Relaxed surfaces of Zn2Pd6B (Fm-3m)

Miller indices refer to the conventional cell with roughly a = 7.9 Å. A slab's termination, or an adsorbate's site, needn't be the most stable one. Unless it was free, the lattice is the bulk crystal's, which may come from another functional.

A (111) slab (3 B, 18 Pd and 6 Zn atoms), relaxed in r2SCAN:
27
Lattice="5.6325 0 0 -2.8163 4.8779 0 0 0 25.8337" pbc="T T F"
Pd 0 1.68 7.179
Pd -1.362 4.038 7.179
Pd 1.362 4.038 7.179
Zn 2.816 1.626 7.357
B 0 0 8.312
Pd 1.437 0.83 9.513
Pd 4.196 0.83 9.513
Pd 2.816 3.219 9.513
Zn 0 3.252 9.47
Pd 2.816 0.041 11.744
Pd 1.444 2.418 11.744
Pd 4.189 2.418 11.744
Zn 0 0 11.787
B 0 3.252 12.917
Zn 2.816 1.626 14.046
Pd 0 1.585 14.089
Pd -1.444 4.085 14.089
Pd 1.444 4.085 14.089
Pd 1.379 0.796 16.321
Pd 4.253 0.796 16.321
Pd 2.816 3.285 16.321
Zn 0 3.252 16.364
B 2.816 1.626 17.522
Zn 0 0 18.477
Pd -1.362 2.466 18.655
Pd 1.362 2.466 18.655
Pd 0 4.824 18.655

A (100) slab (3 B, 18 Pd and 6 Zn atoms), relaxed in r2SCAN with the first 9 atoms held:
27
Lattice="5.6325 0 0 0 5.6325 0 0 0 24.2858" pbc="T T F"
Pd 1.374 1.374 11.123
Pd 4.259 1.374 11.123
B 2.816 2.816 11.123
Pd 1.374 4.259 11.123
Pd 4.259 4.259 11.123
Pd 0 0 13.065
Zn 2.816 0 13.114
Zn 0 2.816 13.114
Pd 2.816 2.816 13.163
B 0 0 7.073
Pd 1.431 1.431 7.186
Pd 4.202 1.431 7.186
Pd 1.431 4.202 7.186
Pd 4.202 4.202 7.186
Zn 2.816 0 9.091
Zn 0 2.816 9.091
Pd 2.816 2.816 9.088
Pd 0 0 9.168
B 0 0 15.129
Pd 1.444 1.444 15.113
Pd 4.189 1.444 15.113
Pd 1.444 4.189 15.113
Pd 4.189 4.189 15.113
Zn 2.816 0 16.873
Zn 0 2.816 16.873
Pd 2.816 2.816 17.081
Pd 0 0 17.158

A (311) slab (5 B, 30 Pd and 10 Zn atoms), relaxed in r2SCAN:
45
Lattice="5.6325 0 0 -2.8163 9.3405 0 0 0 25.1171" pbc="T T F"
Pd 2.82 3.537 7.331
Zn -0.005 3.201 7.427
Pd -1.382 7.844 7.572
Pd 1.387 7.839 7.573
B 2.816 9.284 7.736
Pd -0.003 5.582 8.123
Pd 1.433 1.282 8.236
Pd 4.194 1.276 8.237
Zn 2.818 5.81 8.434
Pd 1.447 3.697 9.682
Pd 4.187 3.693 9.685
Zn 0 8.489 9.688
Pd 2.818 8.679 9.753
B -0.001 5.091 10.106
Pd 2.814 1.523 10.636
Pd -1.44 6.447 10.636
Pd 1.436 6.45 10.636
Zn -0.001 1.709 10.772
Zn 2.815 4.258 11.957
Pd 0 4.412 12.063
Pd -1.433 8.805 12.098
Pd 1.439 8.81 12.099
B 2.816 0.849 12.559
Pd 1.378 2.229 13.018
Pd 4.249 2.234 13.019
Pd 2.816 6.626 13.054
Zn 0.002 6.781 13.16
Zn 2.817 9.33 14.345
Pd 2.819 0.176 14.481
Pd -1.376 4.592 14.481
Pd 1.38 4.589 14.481
B 2.817 5.948 15.011
Pd -0.002 2.36 15.364
Zn 2.816 2.55 15.429
Pd -1.37 7.346 15.432
Pd 1.37 7.342 15.435
Zn -0.002 5.229 16.683
Pd 1.439 0.422 16.88
Pd 4.199 0.416 16.881
Pd 2.819 5.457 16.994
B 0 1.755 17.382
Pd 1.429 3.2 17.544
Pd 4.198 3.194 17.545
Zn 2.822 7.837 17.69
Pd -0.004 7.502 17.787

A (211) slab (7 B, 42 Pd and 14 Zn atoms), relaxed in r2SCAN:
63
Lattice="5.6325 0 0 0 13.7968 0 0 0 25.7016" pbc="T T F"
Pd 1.423 11.948 7.749
Pd 4.209 11.948 7.749
Pd 2.816 9.612 7.895
Pd 2.816 3.294 7.989
B 0 13.414 7.972
Zn 0 2.967 8.067
Zn 0 9.76 8.278
Pd 1.429 0.931 8.602
Pd 4.203 0.931 8.602
Pd 0 5.291 9.033
Pd 1.35 7.647 9.341
Pd 4.282 7.647 9.341
Zn 2.816 5.432 9.387
B 2.816 9.023 9.797
Zn 2.816 12.516 9.851
Pd 0 12.691 9.938
Pd 1.442 3.222 10.328
Pd 4.19 3.222 10.328
Pd 1.379 10.344 10.46
Pd 4.254 10.344 10.46
B 0 4.57 10.933
Pd 2.816 0.958 11.036
Zn 0 1.127 11.171
Zn 0 8.094 11.582
Pd 1.418 5.854 11.683
Pd 4.215 5.854 11.683
Pd 2.816 8.221 11.704
Pd 1.383 12.491 12.228
Pd 4.25 12.491 12.228
Zn 2.816 3.403 12.634
Pd 0 3.561 12.769
B 2.816 0 12.851
Pd 0 10.236 12.933
Zn 2.816 10.394 13.067
Pd 1.383 1.306 13.473
Pd 4.25 1.306 13.473
Pd 2.816 5.576 13.998
Pd 1.418 7.942 14.019
Pd 4.215 7.942 14.019
Zn 0 5.703 14.119
Zn 0 12.669 14.53
Pd 2.816 12.839 14.665
B 0 9.227 14.769
Pd 1.379 3.453 15.242
Pd 4.254 3.453 15.242
Pd 1.442 10.575 15.374
Pd 4.19 10.575 15.374
Pd 0 1.106 15.764
Zn 2.816 1.281 15.851
B 2.816 4.774 15.905
Zn 2.816 8.365 16.315
Pd 1.35 6.149 16.361
Pd 4.282 6.149 16.361
Pd 0 8.505 16.668
Pd 1.429 12.866 17.099
Pd 4.203 12.866 17.099
Zn 0 4.037 17.424
Zn 0 10.83 17.634
B 0 0.383 17.73
Pd 2.816 10.503 17.712
Pd 2.816 4.185 17.807
Pd 1.423 1.849 17.953
Pd 4.209 1.849 17.953
